Relaxed structures: P63/mmc AgAlO2(10-10) on Pm-3m BaSnO3(100)

2 cells of AgAlO2(10-10) on 4 of BaSnO3(100), with [1-210] along [011]; the film is strained by +1.6% and −4.6% in the plane and +0.9% along its normal. The learned potential PET-MAD placed the film on the substrate, for up to three pairs of terminations. DFT then relaxed up to 6 Å on each side of the interface, with the rest of the substrate held and the rest of the film rigid, and the same atoms of each slab alone.

The interface (32 Ag, 32 Al, 20 Ba, 124 O and 20 Sn atoms), relaxed in r2SCAN+rVV10:
228
Lattice="4.1233 4.1233 0 -8.2465 8.2465 0 0 0 53.76" pbc="T T F"
O 2.059 2.06 6.915
O -2.065 6.183 6.915
O 2.059 6.183 6.915
O -2.065 10.307 6.915
Ba -4.122 4.122 7.039
Ba 0.001 4.122 7.039
Ba -8.245 8.245 7.039
Ba -4.122 8.245 7.039
O 0 2.06 8.975
Sn 2.06 2.059 8.954
O -2.061 4.122 8.975
O 2.062 4.122 8.975
O -4.123 6.183 8.975
Sn -2.063 6.183 8.954
O 0 6.183 8.975
Sn 2.061 6.183 8.954
O -6.184 8.245 8.975
O -2.061 8.245 8.975
O -4.123 10.306 8.975
Sn -2.063 10.306 8.954
O -2.063 2.062 11.024
O 2.061 2.062 11.024
O -6.186 6.185 11.024
O -2.063 6.185 11.024
Ba -0.003 4.12 11.053
Ba 4.121 4.12 11.053
Ba -4.126 8.244 11.053
Ba -0.002 8.244 11.053
Sn -2.062 2.062 13.088
O 0 2.062 13.088
Sn 2.062 2.062 13.088
O -2.062 4.123 13.088
O 2.062 4.123 13.088
Sn -6.185 6.185 13.088
O -4.123 6.185 13.088
Sn -2.062 6.185 13.088
O 0 6.185 13.088
O -6.185 8.246 13.088
O -2.062 8.246 13.088
O -4.123 10.308 13.088
Ba 0 0 15.149
O -2.062 2.062 15.149
O 2.062 2.062 15.149
Ba -4.123 4.123 15.149
Ba 0 4.123 15.149
O -6.185 6.185 15.149
O -2.062 6.185 15.149
Ba -4.123 8.246 15.149
Sn -2.062 2.062 17.211
O 0 2.062 17.211
Sn 2.062 2.062 17.211
O -2.062 4.123 17.211
O 2.062 4.123 17.211
Sn -6.185 6.185 17.211
O -4.123 6.185 17.211
Sn -2.062 6.185 17.211
O 0 6.185 17.211
O -6.185 8.246 17.211
O -2.062 8.246 17.211
O -4.123 10.308 17.211
Ba 0 0 19.273
O -2.062 2.062 19.273
O 2.062 2.062 19.273
Ba -4.123 4.123 19.273
Ba 0 4.123 19.273
O -6.185 6.185 19.273
O -2.062 6.185 19.273
Ba -4.123 8.246 19.273
Sn -2.09 2.09 21.341
O -0.04 2.095 21.321
Sn 2.062 2.061 21.287
O -2.068 4.136 21.348
O 2.029 4.163 21.32
Sn -6.174 6.174 21.331
O -0.012 6.19 21.348
O -6.176 8.235 21.29
O -4.111 10.298 21.29
O -4.092 6.16 21.354
Sn -2.051 6.174 21.359
O -2.035 8.216 21.355
O 1.99 2.133 23.246
Ba -0.014 0.014 23.303
Ba 0.02 4.103 23.424
O -6.066 6.067 23.359
Ba -4.077 8.201 23.416
O -2.268 2.268 23.497
Ba -4.177 4.176 23.513
O -1.962 6.085 23.59
O -6.209 8.255 25.017
O -4.131 10.332 25.017
O 0.002 2.019 25.215
O 2.104 4.121 25.215
Sn -6.136 10.259 25.227
Sn -6.247 6.247 25.404
Sn -2.053 2.053 25.505
O -4.162 6.229 25.596
O -2.105 8.285 25.595
Sn -2.098 6.221 25.659
O -2.092 4.167 26.201
O -0.043 6.217 26.201
Ag -0.242 0.242 27.083
O -2.798 11.043 27.313
O -1.816 1.817 27.508
O -5.17 9.293 27.502
O 0.224 3.901 27.642
Ag 1.623 2.501 27.71
Al -1.517 3.618 28.074
Al 0.507 5.641 28.074
Al -5.684 7.771 28.413
Al -3.648 9.806 28.413
O -3.25 3.251 28.856
Ag -4.671 4.67 28.904
O -1.216 5.34 28.874
Ag -2.614 6.737 28.951
O -4.021 8.143 29.224
O -1.959 10.204 29.292
O -1.032 3.083 29.94
O 1.041 5.157 29.941
O -6.415 8.454 29.944
O -4.332 10.537 29.943
Ag 0.363 1.625 29.963
Ag 2.498 3.761 29.963
Al -2.709 2.712 30.681
Al -0.635 4.76 30.694
Al -4.757 8.879 30.839
Al -2.68 10.925 30.845
O -2.329 4.394 31.523
O -0.269 6.454 31.523
Ag -3.75 5.808 31.552
Ag -1.686 7.873 31.552
O -5.17 7.244 31.669
O -3.122 9.291 31.669
O -2.118 2.12 32.443
Ag 1.367 2.756 32.435
O -0.055 4.181 32.443
O -5.451 9.573 32.428
O -3.384 11.629 32.431
Ag -0.694 0.693 32.459
Al -1.723 3.786 33.275
Al 0.339 5.848 33.275
Al -5.847 7.907 33.273
Al -3.785 9.969 33.273
O -3.388 3.391 34.111
O -1.326 5.452 34.111
O -6.242 6.243 34.11
Ag -2.756 6.875 34.11
O -4.181 8.305 34.11
Ag -0.694 8.937 34.11
Ag 0.337 1.722 34.942
O -1.087 3.154 34.946
Ag 2.398 3.784 34.942
O 0.975 5.215 34.946
O -6.481 8.542 34.943
O -4.42 10.604 34.943
Al -2.753 2.756 35.782
Al -0.692 4.817 35.782
Al -4.816 8.938 35.78
Al -2.755 11 35.78
O -2.357 4.421 36.619
Ag -3.787 5.845 36.617
O -0.295 6.483 36.619
O -5.211 7.274 36.618
Ag -1.725 7.906 36.617
O -3.15 9.335 36.618
Ag 1.368 2.753 37.45
Ag 3.429 4.815 37.45
O -2.117 2.123 37.453
O -0.056 4.184 37.453
O -7.512 7.512 37.451
O -5.45 9.573 37.451
Al -1.723 3.786 38.29
Al 0.339 5.848 38.29
Al -5.847 7.907 38.288
Al -3.785 9.969 38.288
O -3.388 3.391 39.126
O -1.326 5.452 39.126
O -6.242 6.243 39.125
Ag -2.756 6.875 39.125
O -4.181 8.305 39.125
Ag -0.694 8.937 39.125
Ag 0.337 1.722 39.957
O -1.087 3.154 39.961
Ag 2.398 3.784 39.957
O 0.975 5.215 39.961
O -6.481 8.542 39.959
O -4.42 10.604 39.959
Al -2.753 2.756 40.798
Al -0.692 4.817 40.798
Al -4.816 8.938 40.795
Al -2.755 11 40.795
O -2.354 4.418 41.626
Ag -3.783 5.848 41.649
O -0.292 6.48 41.626
O -5.216 7.276 41.625
Ag -1.722 7.91 41.649
O -3.154 9.337 41.625
Ag -0.692 0.695 42.487
O -2.112 2.113 42.463
Ag 1.37 2.756 42.487
O -0.051 4.175 42.463
O -5.459 9.58 42.459
O -3.397 11.642 42.459
Al -1.709 3.772 43.295
Al 0.353 5.833 43.295
Al -5.864 7.923 43.292
Al -3.803 9.984 43.292
O -3.394 3.395 44.079
O -1.332 5.457 44.079
O -4.18 8.299 44.078
O -2.118 10.361 44.078
Ag -4.816 4.818 44.183
Ag -2.755 6.88 44.183
Ag 0.339 1.729 45.036
O -1.096 3.16 45.022
Ag 2.4 3.79 45.036
O 0.966 5.222 45.022
O -6.477 8.538 45.017
O -4.415 10.6 45.017
Al -2.882 2.886 45.777
Al -0.821 4.948 45.777
Al -4.692 8.813 45.774
Al -2.63 10.874 45.774
O -5.253 7.312 46.65
O -3.192 9.373 46.65
O -2.322 4.387 46.652
O -0.26 6.449 46.652
Ag -3.785 5.852 46.849
Ag -1.723 7.914 46.849

The strained slab of P63/mmc AgAlO2(10-10) alone (32 Ag, 32 Al and 64 O atoms), relaxed in r2SCAN+rVV10:
128
Lattice="4.1233 4.1233 0 -8.2465 8.2465 0 0 0 33.6" pbc="T T F"
Ag -0.727 0.73 6.989
Ag 1.335 2.792 6.989
O -2.191 2.194 7.182
O -0.129 4.256 7.182
O -7.511 7.511 7.18
O -5.449 9.573 7.181
Al -1.63 3.695 8.058
Al 0.432 5.757 8.058
Al -6.01 8.072 8.057
Al -3.948 10.133 8.056
O -3.421 3.424 8.81
Ag -4.85 4.853 8.782
O -1.359 5.486 8.809
O -6.28 6.28 8.806
Ag -2.788 6.914 8.782
O -4.219 8.342 8.806
Ag 0.304 1.76 9.641
Ag 2.365 3.821 9.641
O -1.118 3.183 9.744
O 0.944 5.245 9.743
O -6.521 8.583 9.742
O -4.459 10.644 9.742
Al -2.804 2.808 10.54
Al -0.742 4.869 10.539
Al -6.896 6.896 10.537
Al -4.834 8.958 10.537
Ag -3.819 5.882 11.343
Ag -1.758 7.944 11.343
O -2.398 4.463 11.365
O -0.336 6.525 11.365
O -5.24 7.302 11.362
O -3.178 9.363 11.362
Ag -0.727 0.728 12.182
O -2.156 2.16 12.203
Ag 1.335 2.789 12.182
O -0.095 4.221 12.202
O -7.543 7.543 12.201
O -5.481 9.604 12.201
Al -1.757 3.821 13.04
Al 0.305 5.883 13.04
Al -5.881 7.942 13.038
Al -3.819 10.004 13.038
O -3.422 3.426 13.877
O -1.36 5.487 13.877
O -6.276 6.278 13.875
Ag -2.79 6.91 13.875
O -4.215 8.34 13.875
Ag -0.728 8.972 13.875
Ag 0.303 1.757 14.708
O -1.121 3.189 14.711
Ag 2.364 3.819 14.708
O 0.941 5.25 14.711
O -6.515 8.578 14.709
O -4.454 10.639 14.709
Al -2.788 2.791 15.548
Al -0.726 4.852 15.548
Al -6.912 6.912 15.546
Al -4.85 8.973 15.546
O -2.391 4.457 16.384
Ag -3.821 5.88 16.383
O -0.329 6.518 16.384
O -5.246 7.309 16.383
Ag -1.759 7.941 16.383
O -3.184 9.37 16.383
O -2.151 2.158 17.219
Ag 1.333 2.788 17.215
O -0.09 4.22 17.219
Ag 3.395 4.85 17.215
O -7.546 7.547 17.216
O -5.485 9.608 17.216
Al -1.757 3.821 18.055
Al 0.305 5.883 18.055
Al -5.881 7.942 18.053
Al -3.819 10.004 18.053
O -3.422 3.426 18.892
O -1.36 5.487 18.892
O -6.276 6.278 18.891
Ag -2.79 6.91 18.89
O -4.215 8.34 18.891
Ag -0.728 8.972 18.89
Ag 0.303 1.757 19.723
O -1.121 3.189 19.726
Ag 2.364 3.819 19.723
O 0.941 5.25 19.726
O -6.515 8.578 19.724
O -4.454 10.639 19.724
Al -2.788 2.791 20.563
Al -0.726 4.852 20.563
Al -6.912 6.912 20.561
Al -4.85 8.973 20.561
O -2.388 4.454 21.392
Ag -3.817 5.883 21.414
O -0.326 6.515 21.392
O -5.25 7.311 21.391
Ag -1.756 7.945 21.414
O -3.188 9.372 21.391
O -2.147 2.148 22.228
O -0.085 4.21 22.228
O -5.493 9.615 22.224
O -3.431 11.677 22.224
Ag -0.726 0.73 22.253
Ag 1.336 2.791 22.253
Al -1.743 3.807 23.06
Al 0.319 5.868 23.06
Al -5.899 7.958 23.058
Al -3.837 10.019 23.058
O -3.428 3.43 23.845
O -1.366 5.492 23.845
O -4.214 8.334 23.843
O -2.153 10.396 23.843
Ag -4.851 4.853 23.949
Ag -2.789 6.915 23.949
Ag 0.304 1.764 24.802
O -1.13 3.195 24.787
Ag 2.366 3.825 24.802
O 0.931 5.257 24.787
O -6.511 8.573 24.783
O -4.449 10.635 24.783
Al -2.916 2.921 25.543
Al -0.855 4.983 25.543
Al -4.726 8.848 25.539
Al -2.664 10.909 25.539
O -2.356 4.422 26.418
O -0.294 6.484 26.418
O -5.287 7.347 26.415
O -3.226 9.408 26.415
Ag -3.819 5.887 26.614
Ag -1.757 7.949 26.614

The interface (32 Ag, 32 Al, 20 Ba, 124 O and 20 Sn atoms), relaxed in r2SCAN+rVV10:
228
Lattice="4.1233 4.1233 0 -8.2465 8.2465 0 0 0 56" pbc="T T F"
O -0.001 2.059 7.596
Sn 2.06 2.06 7.615
O -2.059 4.122 7.596
O 2.064 4.122 7.596
O -4.124 6.182 7.596
Sn -2.063 6.184 7.615
O -0.001 6.182 7.596
Sn 2.06 6.184 7.615
O -6.182 8.245 7.596
O -2.059 8.245 7.596
O -4.124 10.306 7.596
Sn -2.063 10.307 7.615
O 2.062 2.061 9.641
Ba -0.002 4.12 9.587
O -2.062 6.184 9.641
O 2.062 6.184 9.641
Ba -4.125 8.243 9.587
Ba -0.002 8.243 9.587
O -2.062 10.307 9.641
Ba -4.125 12.366 9.587
O 0.001 2.061 11.697
O -2.059 4.122 11.698
O 2.064 4.122 11.698
O -4.122 6.184 11.697
Sn -2.061 6.183 11.703
O 0.001 6.184 11.697
Sn 2.062 6.183 11.703
O -6.183 8.245 11.698
O -2.059 8.245 11.698
Sn -6.184 10.306 11.703
O -4.123 10.308 11.697
Sn -2.061 10.306 11.703
Ba 0 0 13.758
O -2.062 2.062 13.758
O 2.062 2.062 13.758
Ba -4.123 4.123 13.758
Ba 0 4.123 13.758
O -6.185 6.185 13.758
O -2.062 6.185 13.758
Ba -4.123 8.246 13.758
Sn -2.062 2.062 15.819
O 0 2.062 15.819
Sn 2.062 2.062 15.819
O -2.062 4.123 15.819
O 2.062 4.123 15.819
Sn -6.185 6.185 15.819
O -4.123 6.185 15.819
Sn -2.062 6.185 15.819
O 0 6.185 15.819
O -6.185 8.246 15.819
O -2.062 8.246 15.819
O -4.123 10.308 15.819
Ba 0 0 17.881
O -2.062 2.062 17.881
O 2.062 2.062 17.881
Ba -4.123 4.123 17.881
Ba 0 4.123 17.881
O -6.185 6.185 17.881
O -2.062 6.185 17.881
Ba -4.123 8.246 17.881
Sn -2.062 2.062 19.942
O 0 2.062 19.942
Sn 2.062 2.062 19.942
O -2.062 4.123 19.942
O 2.062 4.123 19.942
Sn -6.185 6.185 19.942
O -4.123 6.185 19.942
Sn -2.062 6.185 19.942
O 0 6.185 19.942
O -6.185 8.246 19.942
O -2.062 8.246 19.942
O -4.123 10.308 19.942
O 2.052 2.071 22.006
Ba 0 4.123 21.965
O -2.052 6.176 22.006
O 2.061 6.183 21.997
Ba -4.124 8.245 21.979
Ba -0.009 8.254 21.987
O -2.064 10.306 21.995
Ba -4.116 12.361 21.987
O -4.133 6.186 24.03
O -6.183 8.237 24.031
O -2.07 8.252 24.036
O -4.118 10.302 24.036
Sn -2.062 2.063 24.059
O -0.009 2.064 24.062
O -2.057 4.114 24.059
O 2.058 4.131 24.065
Sn -2.072 6.193 24.076
O 0.008 6.181 24.062
Sn -6.176 10.297 24.076
Sn -2.064 10.307 24.081
Ba 0.009 4.128 25.894
Ba -4.126 4.138 26.048
Ba -8.234 8.247 26.05
Ba -4.124 8.245 25.977
O -6.186 6.185 26.135
O -2.103 6.202 26.09
O 2.054 6.179 26.144
O -6.165 10.265 26.092
Ag -1.877 2.289 28.398
O -0.312 0.782 28.915
O -3.38 3.854 28.923
O 1.665 2.95 29.044
Ag 0.216 4.391 28.989
O -1.22 5.84 29.048
Al 1.124 1.407 29.855
Al 3.198 3.478 29.876
Al -2.76 5.295 29.86
Al -0.69 7.371 29.88
O -4.542 5.024 30.65
Ag -5.97 6.447 30.564
O -2.482 7.087 30.617
Ag -3.908 8.51 30.567
O -5.333 9.934 30.611
O -7.394 7.872 30.65
O 0.602 1.927 31.542
Ag -0.834 3.337 31.451
O -2.241 4.775 31.547
Ag 1.264 5.435 31.457
O 2.673 4 31.552
O -0.169 6.847 31.557
Al 2.289 2.31 32.344
Al -1.86 6.463 32.347
Al 0.236 0.244 32.352
Al -3.925 4.409 32.355
Ag -4.94 7.479 33.142
Ag -2.878 9.54 33.143
O -3.515 6.063 33.177
O -1.458 8.12 33.177
O -6.358 8.903 33.175
O -4.301 10.958 33.175
O -0.416 0.894 34.013
Ag -1.847 2.325 33.997
O 1.644 2.957 34.01
O -3.276 3.758 34.016
Ag 0.214 4.386 33.987
O -1.213 5.818 34.013
Al 1.246 1.294 34.849
Al 3.307 3.356 34.849
Al -2.877 5.42 34.851
Al -0.815 7.481 34.851
O -4.542 5.024 35.687
Ag -5.972 6.447 35.685
O -2.48 7.086 35.687
O -7.396 7.876 35.686
Ag -3.91 8.509 35.685
O -5.335 9.938 35.686
O 0.611 1.929 36.519
Ag -0.817 3.356 36.518
O 2.673 3.991 36.519
O -2.24 4.787 36.522
Ag 1.244 5.417 36.518
O -0.179 6.849 36.522
Al 0.215 0.263 37.356
Al 2.276 2.325 37.356
Al -3.907 4.389 37.358
Al -1.846 6.451 37.358
O -3.511 6.055 38.194
Ag -4.941 7.478 38.193
O -1.449 8.117 38.194
O -6.365 8.907 38.193
Ag -2.879 9.54 38.193
O -4.304 10.969 38.193
O -0.42 0.898 39.027
Ag -1.848 2.325 39.026
O 1.642 2.96 39.027
O -3.271 3.756 39.029
Ag 0.213 4.386 39.026
O -1.21 5.818 39.029
Al 1.246 1.294 39.864
Al 3.307 3.356 39.864
Al -2.877 5.42 39.866
Al -0.815 7.481 39.866
O -4.542 5.024 40.702
Ag -5.972 6.447 40.701
O -2.48 7.086 40.702
O -7.396 7.876 40.701
Ag -3.91 8.509 40.701
O -5.335 9.938 40.701
O 0.611 1.929 41.534
Ag -0.817 3.356 41.533
O 2.673 3.991 41.534
O -2.24 4.787 41.537
Ag 1.244 5.417 41.533
O -0.179 6.849 41.537
Al 0.215 0.263 42.371
Al 2.276 2.325 42.371
Al -3.907 4.389 42.373
Al -1.846 6.451 42.373
O -3.508 6.052 43.202
Ag -4.938 7.482 43.224
O -1.446 8.113 43.202
O -6.37 8.909 43.201
Ag -2.876 9.543 43.224
O -4.308 10.971 43.201
O -0.428 0.905 44.035
O 1.634 2.967 44.035
O -3.267 3.747 44.038
O -1.205 5.809 44.038
Ag -1.846 2.328 44.063
Ag 0.216 4.39 44.063
Al 1.228 1.309 44.868
Al 3.29 3.371 44.868
Al -2.863 5.405 44.871
Al -0.802 7.467 44.871
O -4.548 5.029 45.655
O -2.486 7.09 45.655
O -7.396 7.871 45.654
O -5.334 9.933 45.654
Ag -5.971 6.452 45.759
Ag -3.909 8.513 45.759
O 0.616 1.925 46.593
Ag -0.816 3.362 46.612
O 2.677 3.987 46.593
O -2.25 4.794 46.597
Ag 1.246 5.424 46.612
O -0.189 6.855 46.597
Al -7.907 8.384 47.35
Al -5.846 10.446 47.35
Al -4.036 4.52 47.353
Al -1.975 6.581 47.353
O -3.476 6.02 48.228
O -1.414 8.082 48.228
O -6.407 8.945 48.225
O -4.346 11.007 48.225
Ag -4.939 7.485 48.425
Ag -2.877 9.547 48.425
